Relaxed structures from a DFT study of atomic Cl adsorbed on Mo(321)

They can include metastable forms and reference structures, such as a clean host or a free molecule. Learned potentials proposed many of the starting structures, and made any amorphous part.

A slab (ClMo66), relaxed in rev-vdW-DF2 with the first 30 atoms held:
67
Lattice="9.9571 0 0 -1.9914 11.1768 0 0 0 22.5" pbc="T T F"
Mo 0 0 6
Mo 7.966 1.863 6
Mo 5.974 3.726 6
Mo 3.983 5.588 6
Mo 1.991 7.451 6
Mo 0 9.314 6
Mo 2.987 0.532 6.841
Mo 0.996 2.395 6.841
Mo 8.961 4.258 6.841
Mo 6.97 6.121 6.841
Mo 4.978 7.983 6.841
Mo 2.987 9.846 6.841
Mo 5.974 1.065 7.683
Mo 3.983 2.927 7.683
Mo 1.991 4.79 7.683
Mo 0 6.653 7.683
Mo 7.966 8.516 7.683
Mo 5.974 10.379 7.683
Mo 8.961 1.597 8.525
Mo 6.97 3.46 8.525
Mo 4.978 5.322 8.525
Mo 2.987 7.185 8.525
Mo 0.996 9.048 8.525
Mo -0.996 10.911 8.525
Mo 3.983 0.266 9.366
Mo 1.991 2.129 9.366
Mo 0 3.992 9.366
Mo 7.966 5.854 9.366
Mo 5.974 7.717 9.366
Mo 3.983 9.58 9.366
Mo 6.988 0.789 10.217
Mo 4.999 2.662 10.212
Mo 3.01 4.52 10.217
Mo 1.018 6.382 10.217
Mo -0.972 8.244 10.219
Mo 6.986 10.103 10.223
Mo 0.04 1.301 11.069
Mo 8.004 3.165 11.067
Mo 6.014 5.031 11.069
Mo 4.027 6.896 11.071
Mo 2.033 8.76 11.072
Mo 0.034 10.617 11.066
Mo 4.986 0.004 11.861
Mo 3.023 1.849 11.9
Mo 1.032 3.706 11.901
Mo -0.959 5.568 11.906
Mo 7.007 7.434 11.903
Mo 5.002 9.31 11.926
Mo 7.965 0.51 12.768
Mo 5.997 2.36 12.769
Mo 4.002 4.238 12.773
Mo 2.017 6.105 12.766
Mo 0.021 7.966 12.776
Mo 7.977 9.82 12.786
Mo 0.961 1.097 13.476
Mo 8.929 2.938 13.472
Mo 6.941 4.812 13.477
Mo 4.957 6.684 13.479
Mo 2.967 8.561 13.458
Mo 0.991 10.412 13.467
Mo 3.999 1.549 14.23
Mo 1.961 3.438 14.218
Mo -0.013 5.287 14.218
Mo 7.948 7.158 14.235
Mo 5.989 8.982 14.284
Mo 3.958 10.941 14.313
Cl 5.131 10.107 16.302

A slab (ClMo66), relaxed in rev-vdW-DF2 with the first 30 atoms held:
67
Lattice="9.9571 0 0 -1.9914 11.1768 0 0 0 22.5" pbc="T T F"
Mo 0 0 6
Mo 7.966 1.863 6
Mo 5.974 3.726 6
Mo 3.983 5.588 6
Mo 1.991 7.451 6
Mo 0 9.314 6
Mo 2.987 0.532 6.841
Mo 0.996 2.395 6.841
Mo 8.961 4.258 6.841
Mo 6.97 6.121 6.841
Mo 4.978 7.983 6.841
Mo 2.987 9.846 6.841
Mo 5.974 1.065 7.683
Mo 3.983 2.927 7.683
Mo 1.991 4.79 7.683
Mo 0 6.653 7.683
Mo 7.966 8.516 7.683
Mo 5.974 10.379 7.683
Mo 8.961 1.597 8.525
Mo 6.97 3.46 8.525
Mo 4.978 5.322 8.525
Mo 2.987 7.185 8.525
Mo 0.996 9.048 8.525
Mo -0.996 10.911 8.525
Mo 3.983 0.266 9.366
Mo 1.991 2.129 9.366
Mo 0 3.992 9.366
Mo 7.966 5.854 9.366
Mo 5.974 7.717 9.366
Mo 3.983 9.58 9.366
Mo 6.99 0.8 10.212
Mo 5.001 2.657 10.217
Mo 3.01 4.52 10.217
Mo 1.02 6.381 10.219
Mo -0.979 8.24 10.222
Mo 6.988 10.104 10.217
Mo 0.039 1.302 11.067
Mo 8.005 3.168 11.069
Mo 6.019 5.034 11.072
Mo 4.025 6.898 11.072
Mo 2.025 8.754 11.066
Mo 0.04 10.615 11.069
Mo 3.023 1.843 11.902
Mo 1.032 3.705 11.906
Mo -0.958 5.572 11.904
Mo 6.994 7.447 11.927
Mo 4.986 9.318 11.861
Mo 3.023 11.163 11.901
Mo 7.988 0.497 12.769
Mo 5.993 2.376 12.773
Mo 4.008 4.244 12.766
Mo 2.013 6.104 12.776
Mo 0.011 7.957 12.786
Mo 7.965 9.826 12.767
Mo 0.963 1.075 13.472
Mo 8.932 2.949 13.477
Mo 6.949 4.821 13.48
Mo 4.958 6.699 13.459
Mo 2.983 8.549 13.467
Mo 0.961 10.41 13.476
Mo 3.952 1.576 14.218
Mo 1.978 3.425 14.218
Mo -0.017 5.295 14.236
Mo 4 10.864 14.23
Mo 7.983 7.122 14.285
Mo 5.95 9.08 14.313
Cl 7.136 8.262 16.299

A slab (ClMo66), relaxed in rev-vdW-DF2 with the first 30 atoms held:
67
Lattice="9.9571 0 0 -1.9914 11.1768 0 0 0 22.5" pbc="T T F"
Mo 0 0 6
Mo 7.966 1.863 6
Mo 5.974 3.726 6
Mo 3.983 5.588 6
Mo 1.991 7.451 6
Mo 0 9.314 6
Mo 2.987 0.532 6.841
Mo 0.996 2.395 6.841
Mo 8.961 4.258 6.841
Mo 6.97 6.121 6.841
Mo 4.978 7.983 6.841
Mo 2.987 9.846 6.841
Mo 5.974 1.065 7.683
Mo 3.983 2.927 7.683
Mo 1.991 4.79 7.683
Mo 0 6.653 7.683
Mo 7.966 8.516 7.683
Mo 5.974 10.379 7.683
Mo 8.961 1.597 8.525
Mo 6.97 3.46 8.525
Mo 4.978 5.322 8.525
Mo 2.987 7.185 8.525
Mo 0.996 9.048 8.525
Mo -0.996 10.911 8.525
Mo 3.983 0.266 9.366
Mo 1.991 2.129 9.366
Mo 0 3.992 9.366
Mo 7.966 5.854 9.366
Mo 5.974 7.717 9.366
Mo 3.983 9.58 9.366
Mo 6.995 0.787 10.22
Mo 5.002 2.649 10.216
Mo 3.012 4.516 10.214
Mo 1.018 6.377 10.213
Mo -0.974 8.245 10.224
Mo 6.99 10.103 10.216
Mo 0.046 1.299 11.073
Mo 8.006 3.169 11.068
Mo 6.014 5.028 11.067
Mo 4.018 6.904 11.071
Mo 2.03 8.754 11.083
Mo 0.029 10.626 11.053
Mo 3.029 1.842 11.91
Mo 1.037 3.702 11.902
Mo -0.957 5.563 11.902
Mo 7.003 7.424 11.9
Mo 5.011 9.301 11.922
Mo 3.022 11.147 11.907
Mo 0.016 7.969 12.748
Mo 8.018 0.54 12.773
Mo 6.01 2.363 12.776
Mo 4.022 4.244 12.766
Mo 2.02 6.112 12.772
Mo 7.989 9.83 12.775
Mo 0.989 1.081 13.49
Mo 8.936 2.961 13.486
Mo 6.948 4.797 13.483
Mo 4.959 6.685 13.485
Mo 2.978 8.466 13.535
Mo 0.956 10.419 13.494
Mo 3.953 1.669 14.238
Mo 1.97 3.443 14.225
Mo -0.019 5.297 14.223
Mo 7.95 7.15 14.212
Mo 5.99 9.034 14.225
Mo 3.955 10.889 14.21
Cl 2.21 9.61 15.66
